Relaxed structures: Imm2 Cu2GeTe3(010) on P42/mnm GeO2(110)

3 cells of Cu2GeTe3(010) on 4 of GeO2(110), with [001] along [001]; the film is strained by −2.3% and −3.1% in the plane and +2.4% along its normal. The learned potential PET-MAD placed the film on the substrate, for up to three pairs of terminations. DFT then relaxed up to 6 Å on each side of the interface, with the rest of the substrate held and the rest of the film rigid, and the same atoms of each slab alone.

The interface (12 Cu, 54 Ge, 96 O and 18 Te atoms), relaxed in r2SCAN+rVV10:
180
Lattice="5.7505 0 0 0 12.4438 0 0 0 44.8" pbc="T T F"
O 2.872 0.003 6.62
O 5.748 0.003 6.62
O 2.872 6.225 6.62
O 5.748 6.225 6.62
O 1.437 1.957 7.719
O 4.312 1.957 7.719
O 1.436 4.259 7.71
O 4.311 4.259 7.71
Ge 1.435 6.22 7.695
Ge 4.31 6.22 7.695
O 1.437 8.179 7.719
O 4.312 8.179 7.719
O 1.436 10.481 7.71
O 4.311 10.481 7.71
Ge 1.435 12.442 7.695
Ge 4.31 12.442 7.695
Ge 2.874 3.109 8.005
Ge 5.749 3.109 8.005
Ge 2.874 9.331 8.005
Ge 5.749 9.331 8.005
O 0 6.217 9.061
O 2.876 6.217 9.061
O 0 12.438 9.061
O 2.876 12.438 9.061
O 2.875 3.111 9.802
O 5.75 3.111 9.802
O 2.875 9.333 9.802
O 5.75 9.333 9.802
Ge 0 -0.001 10.933
Ge 2.875 -0.001 10.933
Ge 0 6.221 10.933
Ge 2.875 6.221 10.933
O 1.437 1.223 10.986
O 4.312 1.223 10.986
Ge 1.437 3.11 11.042
Ge 4.313 3.11 11.042
O 1.438 4.997 10.991
O 4.313 4.997 10.991
O 1.437 7.445 10.986
O 4.312 7.445 10.986
Ge 1.437 9.332 11.042
Ge 4.313 9.332 11.042
O 1.438 11.219 10.991
O 4.313 11.219 10.991
O 0 3.111 12.198
O 2.875 3.111 12.198
O 0 9.333 12.198
O 2.875 9.333 12.198
O 0 0 12.889
O 2.875 0 12.889
O 0 6.222 12.889
O 2.875 6.222 12.889
Ge 1.438 0 14.099
Ge 4.313 0 14.099
O 1.438 1.901 14.099
O 4.313 1.901 14.099
Ge 0 3.111 14.099
Ge 2.875 3.111 14.099
O 1.438 4.321 14.099
O 4.313 4.321 14.099
Ge 1.438 6.222 14.099
Ge 4.313 6.222 14.099
O 1.438 8.123 14.099
O 4.313 8.123 14.099
Ge 0 9.333 14.099
Ge 2.875 9.333 14.099
O 1.438 10.543 14.099
O 4.313 10.543 14.099
O 0 0 15.309
O 2.875 0 15.309
O 0 6.222 15.309
O 2.875 6.222 15.309
O 0 3.111 16
O 2.875 3.111 16
O 0 9.333 16
O 2.875 9.333 16
Ge 0 0 17.21
Ge 2.875 0 17.21
O 1.438 1.21 17.21
O 4.313 1.21 17.21
Ge 1.438 3.111 17.21
Ge 4.313 3.111 17.21
O 1.438 5.012 17.21
O 4.313 5.012 17.21
Ge 0 6.222 17.21
Ge 2.875 6.222 17.21
O 1.438 7.432 17.21
O 4.313 7.432 17.21
Ge 1.438 9.333 17.21
Ge 4.313 9.333 17.21
O 1.438 11.234 17.21
O 4.313 11.234 17.21
O 0 3.111 18.42
O 2.875 3.111 18.42
O 0 9.333 18.42
O 2.875 9.333 18.42
O 0 0 19.111
O 2.875 0 19.111
O 0 6.222 19.111
O 2.875 6.222 19.111
Ge 1.437 0.005 20.276
Ge 4.313 0.005 20.273
O 1.434 1.889 20.325
O 4.313 1.887 20.32
O 1.434 4.339 20.319
O 4.313 4.336 20.313
Ge 1.438 6.221 20.276
Ge 4.313 6.219 20.274
O 1.44 8.113 20.334
O 4.311 8.112 20.33
O 1.438 10.556 20.332
O 4.312 10.555 20.329
Ge 2.873 3.112 20.366
Ge 5.749 3.112 20.365
Ge 0.001 9.332 20.37
Ge 2.875 9.334 20.375
O 2.879 0.001 21.506
O 2.878 6.221 21.509
O 5.748 6.226 21.514
O 5.747 12.438 21.515
O 2.87 3.108 22.246
O 5.742 3.103 22.23
O 0.006 9.333 22.245
O 2.88 9.337 22.281
Ge 2.875 0.002 23.307
Ge 2.876 6.221 23.31
Ge 5.749 6.227 23.328
Ge 5.746 12.439 23.327
O 1.433 1.156 23.571
O 4.299 1.158 23.579
Ge 1.413 3.111 23.569
Ge 4.294 3.11 23.595
O 1.437 5.068 23.578
O 4.301 5.064 23.582
O 1.453 7.395 23.562
O 4.309 7.388 23.596
Ge 1.441 9.332 23.598
Ge 4.338 9.331 23.606
O 1.451 11.269 23.555
O 4.306 11.275 23.589
O 2.846 3.109 24.674
O 5.73 3.112 24.656
O 0.015 9.33 24.694
O 2.896 9.335 24.732
Cu 2.752 9.357 26.836
Te 1.423 7.215 26.975
Te 1.426 11.502 26.967
Te 1.544 3.14 27.187
Cu 2.703 1.029 27.722
Cu 2.705 5.247 27.729
Te 4.251 9.361 29.033
Ge 0.282 7.336 29.274
Ge 0.282 11.386 29.269
Ge 0.347 3.14 29.405
Te 4.425 1.052 29.461
Te 4.425 5.227 29.467
Cu 3.122 9.362 31.331
Cu 2.987 1.016 31.534
Cu 2.983 5.26 31.538
Te 1.616 7.353 31.53
Te 1.615 11.37 31.527
Te 1.666 3.137 31.624
Te 4.491 1.064 33.562
Cu 0.145 3.138 33.589
Te 4.491 5.212 33.562
Cu 0.145 7.286 33.589
Te 4.491 9.36 33.562
Cu 0.145 11.434 33.589
Te 1.505 3.137 35.719
Te 1.505 7.285 35.719
Te 1.505 11.433 35.719
Ge 3.178 1.063 35.82
Ge 3.178 5.211 35.82
Ge 3.178 9.359 35.82
Cu 5.47 3.137 37.44
Cu 5.47 7.285 37.44
Cu 5.47 11.433 37.44
Te 4.276 1.065 38.144
Te 4.276 5.213 38.144
Te 4.276 9.36 38.144

The strained slab of Imm2 Cu2GeTe3(010) alone (12 Cu, 6 Ge and 18 Te atoms), relaxed in r2SCAN+rVV10:
36
Lattice="5.7505 0 0 0 12.4438 0 0 0 25.6" pbc="T T F"
Te 1.418 3.135 7.21
Te 1.418 7.283 7.21
Te 1.418 11.431 7.21
Cu 2.604 1.061 7.917
Cu 2.604 5.209 7.917
Cu 2.604 9.357 7.917
Ge 0.287 3.134 9.521
Ge 0.287 7.282 9.521
Ge 0.287 11.43 9.521
Te 4.353 1.06 9.659
Te 4.353 5.208 9.659
Te 4.353 9.356 9.659
Cu 2.996 1.061 11.786
Te 1.604 3.135 11.781
Cu 2.996 5.209 11.786
Te 1.604 7.283 11.781
Cu 2.996 9.357 11.786
Te 1.604 11.431 11.781
Te 4.49 1.062 13.826
Te 4.49 5.21 13.826
Te 4.49 9.358 13.826
Cu 0.144 3.135 13.854
Cu 0.144 7.283 13.854
Cu 0.144 11.431 13.854
Te 1.505 3.134 15.984
Te 1.505 7.282 15.984
Te 1.505 11.43 15.984
Ge 3.178 1.061 16.085
Ge 3.178 5.209 16.085
Ge 3.178 9.357 16.085
Cu 5.469 3.135 17.705
Cu 5.469 7.283 17.705
Cu 5.469 11.431 17.705
Te 4.275 1.062 18.408
Te 4.275 5.21 18.408
Te 4.275 9.358 18.408
